Relaxed crystal structures

Na8TiAs4 (Fd-3m), relaxed in r2SCAN:
{"group": "Fd-3m", "origin": 2, "cell": {"a": 13.717}, "sites": [["Na", "16c", 0, 0, 0], ["Na", "48f", 0.4039, 0.125, 0.125], ["Ti", "8a", 0.125, 0.125, 0.125], ["As", "32e", 0.23, 0.23, 0.23]]}

TiPdGe (F-43m), relaxed in r2SCAN:
{"group": "F-43m", "cell": {"a": 5.917}, "sites": [["Ti", "4a", 0, 0, 0], ["Pd", "4c", 0.25, 0.25, 0.25], ["Ge", "4b", 0.5, 0.5, 0.5]]}

TiPtGe (Pnma), relaxed in r2SCAN:
{"group": "Pnma", "cell": {"a": 6.405, "b": 3.88, "c": 7.516}, "sites": [["Ti", "4c", 0.0314, 0.25, 0.1819], ["Pt", "4c", 0.1458, 0.25, 0.5647], ["Ge", "4c", 0.2451, 0.25, 0.8788]]}

LiTiRhGe (F-43m), relaxed in r2SCAN:
{"group": "F-43m", "cell": {"a": 6.014}, "sites": [["Ti", "4a", 0, 0, 0], ["Rh", "4c", 0.25, 0.25, 0.25], ["Ge", "4b", 0.5, 0.5, 0.5], ["Li", "4d", 0.75, 0.75, 0.75]]}

LiCu3TiTe4 (P-43m), relaxed in r2SCAN:
{"group": "P-43m", "cell": {"a": 6.087}, "sites": [["Ti", "1a", 0, 0, 0], ["Cu", "3d", 0.5, 0, 0], ["Li", "1b", 0.5, 0.5, 0.5], ["Te", "4e", 0.2463, 0.2463, 0.2463]]}

Cu4TiTe4 (P-43m), relaxed in r2SCANh:
{"group": "P-43m", "cell": {"a": 5.988}, "sites": [["Ti", "1a", 0, 0, 0], ["Cu", "3d", 0.5, 0, 0], ["Cu", "1b", 0.5, 0.5, 0.5], ["Te", "4e", 0.2518, 0.2518, 0.2518]]}

AgCu3TiTe4 (P-43m), relaxed in r2SCANh:
{"group": "P-43m", "cell": {"a": 6.138}, "sites": [["Ti", "1a", 0, 0, 0], ["Cu", "3d", 0.5, 0, 0], ["Ag", "1b", 0.5, 0.5, 0.5], ["Te", "4e", 0.2429, 0.2429, 0.2429]]}

Na8TiSb4 (Fd-3m), relaxed in r2SCANh:
{"group": "Fd-3m", "origin": 2, "cell": {"a": 14.578}, "sites": [["Na", "16c", 0, 0, 0], ["Na", "48f", 0.4011, 0.125, 0.125], ["Ti", "8a", 0.125, 0.125, 0.125], ["Sb", "32e", 0.2316, 0.2316, 0.2316]]}

Li3Cu12InTi4Te16 (I-43m), relaxed in r2SCAN:
{"group": "I-43m", "cell": {"a": 12.314}, "sites": [["In", "2a", 0, 0, 0], ["Li", "6b", 0, 0.5, 0.5], ["Ti", "8c", 0.2582, 0.2582, 0.2582], ["Cu", "24g", 0.2536, 0.2536, 0.0019], ["Te", "8c", 0.1373, 0.1373, 0.1373], ["Te", "24g", 0.3757, 0.3757, 0.1286]]}

TiCu4Po4 (P-43m), relaxed in r2SCAN:
{"group": "P-43m", "cell": {"a": 6.175}, "sites": [["Ti", "1a", 0, 0, 0], ["Cu", "3d", 0.5, 0, 0], ["Cu", "1b", 0.5, 0.5, 0.5], ["Po", "4e", 0.2535, 0.2535, 0.2535]]}

Cu4TiTe4 (I-42m), relaxed in r2SCANh:
{"group": "I-42m", "cell": {"a": 5.965, "c": 12.066}, "sites": [["Ti", "2a", 0, 0, 0], ["Cu", "4c", 0, 0.5, 0], ["Cu", "4e", 0, 0, 0.2372], ["Te", "8i", 0.244, 0.244, 0.375]]}

Cu3AuTiTe4 (P-43m), relaxed in r2SCANh:
{"group": "P-43m", "cell": {"a": 6.104}, "sites": [["Ti", "1a", 0, 0, 0], ["Cu", "3d", 0.5, 0, 0], ["Au", "1b", 0.5, 0.5, 0.5], ["Te", "4e", 0.245, 0.245, 0.245]]}

Ti8NiPt8Ge8 (F-43m), relaxed in r2SCAN:
{"group": "F-43m", "cell": {"a": 11.933}, "sites": [["Ni", "4a", 0, 0, 0], ["Pt", "24f", 0.2513, 0, 0], ["Pt", "4c", 0.25, 0.25, 0.25], ["Pt", "4d", 0.75, 0.75, 0.75], ["Ti", "16e", 0.1268, 0.1268, 0.1268], ["Ti", "16e", 0.6255, 0.6255, 0.6255], ["Ge", "16e", 0.8752, 0.8752, 0.8752], ["Ge", "16e", 0.3751, 0.3751, 0.3751]]}

Ti16NiPt16Ge16 (I-43m), relaxed in r2SCAN:
{"group": "I-43m", "cell": {"a": 11.914}, "sites": [["Ni", "2a", 0, 0, 0], ["Pt", "12e", 0.2513, 0, 0], ["Pt", "12d", 0.25, 0.5, 0], ["Pt", "8c", 0.2511, 0.2511, 0.2511], ["Ti", "8c", 0.1274, 0.1274, 0.1274], ["Ti", "24g", 0.3751, 0.3751, 0.1249], ["Ge", "8c", 0.3755, 0.3755, 0.3755], ["Ge", "24g", 0.1254, 0.1254, 0.3754]]}
